Relaxed structures: Fm-3m TiN(100) on R-3m KPrS2(10-14)

4 cells of TiN(100) on 1 of KPrS2(10-14), with [001] along [1-210]; the film is strained by +3.6% and −0.6% in the plane and −0.3% along its normal. The learned potential PET-MAD placed the film on the substrate, for up to three pairs of terminations. DFT then relaxed up to 6 Å on each side of the interface, with the rest of the substrate held and the rest of the film rigid, and the same atoms of each slab alone.

The interface (6 K, 24 N, 6 Pr, 12 S and 24 Ti atoms), relaxed in r2SCAN+rVV10:
72
Lattice="4.2073 0 0 0 8.7677 0 0 0 43.2" pbc="T T F"
S 0.002 1.022 7.237
K 2.106 7.359 7.304
Pr 2.103 2.86 7.488
S 4.207 4.882 7.532
S 2.102 3.033 10.294
K 4.205 0.628 10.41
Pr 4.205 5.048 10.397
S 2.098 7.008 10.557
S 0 5.134 13.323
K 2.104 2.711 13.477
Pr 2.104 7.095 13.477
S 0 0.288 13.63
S 2.104 7.153 16.356
Pr 0 0.346 16.51
K 0 4.73 16.51
S 2.104 2.307 16.663
S 0.001 0.435 19.386
K 2.105 6.8 19.522
Pr 2.105 2.39 19.565
S 0.002 4.375 19.681
S 2.107 2.507 22.433
K 0.002 0.135 22.48
Pr 0.002 4.572 22.478
S 2.107 6.454 22.662
N 0.01 1.972 25.387
N 2.114 4.171 25.395
N 0.009 6.363 25.382
Ti 2.113 6.366 25.382
N 2.113 8.572 25.389
Ti 2.113 2.009 25.463
Ti 0.01 4.11 25.601
Ti 0.01 8.593 25.571
Ti 0.01 1.984 27.547
N 2.113 1.99 27.487
N 0.01 4.172 27.526
Ti 2.114 4.247 27.548
Ti 0.009 6.353 27.519
N 2.113 6.374 27.471
Ti 2.113 8.514 27.526
N 0.01 8.562 27.517
N 0.009 1.99 29.645
Ti 2.113 1.989 29.587
Ti 0.01 4.166 29.608
N 2.113 4.187 29.644
N 0.01 6.381 29.635
Ti 2.113 6.382 29.588
Ti 0.01 8.587 29.6
N 2.114 8.566 29.637
Ti 0.009 1.992 31.735
N 2.114 1.992 31.708
N 0.011 4.184 31.708
Ti 2.113 4.184 31.735
Ti 0.009 6.376 31.735
N 2.114 6.376 31.708
N 0.011 8.568 31.708
Ti 2.113 8.568 31.735
N 0.01 1.991 33.828
Ti 2.112 1.991 33.807
Ti 0.009 4.183 33.807
N 2.114 4.183 33.828
N 0.01 6.374 33.828
Ti 2.112 6.375 33.807
Ti 0.009 8.567 33.807
N 2.114 8.566 33.828
Ti 0.011 1.989 35.795
Ti 2.114 4.181 35.795
Ti 0.011 6.373 35.795
Ti 2.114 8.565 35.795
N 2.115 1.993 35.963
N 0.011 4.185 35.963
N 2.115 6.377 35.963
N 0.011 8.569 35.963

The slab of R-3m KPrS2(10-14) alone (6 K, 6 Pr and 12 S atoms), relaxed in r2SCAN+rVV10:
24
Lattice="4.2073 0 0 0 8.7677 0 0 0 28.8" pbc="T T F"
S 0.002 1.022 6.65
K 2.106 7.359 6.717
Pr 2.103 2.86 6.901
S 4.207 4.882 6.945
S 2.102 3.033 9.708
K 4.205 0.628 9.823
Pr 4.205 5.048 9.81
S 2.098 7.008 9.97
S 0 5.134 12.736
K 2.104 2.711 12.889
Pr 2.104 7.095 12.889
S 0 0.288 13.043
S 2.104 7.153 15.769
Pr 0 0.346 15.923
K 0 4.73 15.923
S 2.104 2.307 16.076
S 0.001 0.407 18.821
Pr 2.105 2.34 18.978
S 0.002 4.345 19.049
K 2.106 6.786 18.956
S 2.105 2.512 21.834
Pr 0.002 4.517 21.803
K 0.003 0.036 22.106
S 2.106 6.347 22.111

The strained slab of Fm-3m TiN(100) alone (24 N and 24 Ti atoms), relaxed in r2SCAN+rVV10:
48
Lattice="4.2073 0 0 0 8.7677 0 0 0 24" pbc="T T F"
N 0.012 2.032 6.706
N 2.116 4.224 6.706
N 0.012 6.415 6.706
N 2.116 8.608 6.706
Ti 2.116 2.031 6.862
Ti 0.012 4.223 6.862
Ti 2.116 6.415 6.863
Ti 0.012 8.608 6.862
N 2.116 2.032 8.833
N 0.013 4.224 8.833
N 2.116 6.416 8.833
N 0.013 8.607 8.833
Ti 0.012 2.032 8.877
Ti 2.116 4.224 8.877
Ti 0.012 6.415 8.876
Ti 2.116 8.608 8.876
Ti 2.116 2.032 10.924
Ti 0.012 4.224 10.924
Ti 2.116 6.416 10.924
Ti 0.012 8.607 10.924
N 0.013 2.032 10.974
N 2.116 4.224 10.974
N 0.013 6.416 10.973
N 2.116 8.608 10.973
N 2.117 2.032 13.039
N 0.013 4.224 13.039
N 2.117 6.416 13.039
N 0.013 8.608 13.039
Ti 0.012 2.033 13.066
Ti 2.115 4.225 13.066
Ti 0.012 6.417 13.066
Ti 2.115 8.609 13.066
Ti 2.115 2.032 15.138
Ti 0.011 4.224 15.138
Ti 2.115 6.415 15.138
Ti 0.011 8.607 15.138
N 0.013 2.031 15.158
N 2.116 4.223 15.158
N 0.013 6.415 15.158
N 2.116 8.607 15.158
Ti 0.013 2.03 17.126
Ti 2.117 4.222 17.126
Ti 0.013 6.414 17.126
Ti 2.117 8.606 17.126
N 2.118 2.034 17.294
N 0.014 4.226 17.294
N 2.118 6.418 17.294
N 0.014 8.61 17.294
